Relaxed structures: Pm-3m SrTl(110) on Pm-3m SrHg(110)

1 cell of SrTl(110) on 1 of SrHg(110), with [001] along [001]; the film is strained by −2.1% and −2.1% in the plane and +1.2% along its normal. The learned potential PET-MAD placed the film on the substrate, for up to three pairs of terminations. DFT then relaxed up to 6 Å on each side of the interface, with the rest of the substrate held and the rest of the film rigid, and the same atoms of each slab alone.

The interface (5 Hg, 10 Sr and 5 Tl atoms), relaxed in r2SCAN+rVV10:
20
Lattice="3.9486 0 0 0 5.5842 0 0 0 40.32" pbc="T T F"
Sr 3.945 5.582 7.32
Hg 1.966 2.789 7.496
Hg 1.973 0.002 10.088
Sr 0 2.791 10.18
Sr 0 0 12.933
Hg 1.974 2.792 12.933
Hg 1.974 0.003 15.652
Sr 0 2.794 15.676
Sr 0.001 0.001 18.418
Hg 1.974 2.792 18.435
Sr 3.948 2.793 21.249
Tl 1.974 0.002 21.307
Tl 1.975 2.784 24.178
Sr 0.001 5.577 24.165
Sr 0.001 2.79 27.073
Tl 1.975 5.582 27.073
Sr 0.001 5.579 29.89
Tl 1.98 2.786 30.159
Tl 1.976 0.027 32.698
Sr 0.003 2.813 33.008

The slab of Pm-3m SrHg(110) alone (5 Hg and 5 Sr atoms), relaxed in r2SCAN+rVV10:
10
Lattice="3.9486 0 0 0 5.5842 0 0 0 25.6" pbc="T T F"
Sr 3.945 5.582 7.183
Hg 1.966 2.789 7.359
Hg 1.973 0.002 9.951
Sr 0 2.791 10.043
Sr 0 0 12.796
Hg 1.974 2.792 12.796
Sr 0 2.793 15.483
Hg 1.975 0.002 15.628
Hg 1.975 2.795 18.072
Sr 0.001 0.002 18.363

The strained slab of Pm-3m SrTl(110) alone (5 Sr and 5 Tl atoms), relaxed in r2SCAN+rVV10:
10
Lattice="3.9486 0 0 0 5.5842 0 0 0 25.6" pbc="T T F"
Sr 0.005 2.796 6.881
Tl 1.978 0.009 7.16
Tl 1.982 2.777 9.738
Sr 0.003 5.569 9.97
Sr 0.003 2.784 12.784
Tl 1.977 5.577 12.784
Sr 0.004 5.573 15.601
Tl 1.982 2.78 15.87
Tl 1.978 0.022 18.409
Sr 0.005 2.807 18.719
